Relaxed crystal structures

KScSe2 (R-3m), relaxed in r2SCAN+rVV10:
{"group": "R-3m", "cell": {"a": 3.975, "c": 22.525}, "sites": [["K", "3a", 0, 0, 0], ["Sc", "3b", 0, 0, 0.5], ["Se", "6c", 0, 0, 0.2325]]}

CsYSe2 (R-3m), relaxed in r2SCAN+rVV10:
{"group": "R-3m", "cell": {"a": 4.214, "c": 24.94}, "sites": [["Cs", "3a", 0, 0, 0], ["Y", "3b", 0, 0, 0.5], ["Se", "6c", 0, 0, 0.229]]}

RbYTe2 (R-3m), relaxed in r2SCAN+rVV10:
{"group": "R-3m", "cell": {"a": 4.489, "c": 25.304}, "sites": [["Rb", "3a", 0, 0, 0], ["Y", "3b", 0, 0, 0.5], ["Te", "6c", 0, 0, 0.234]]}
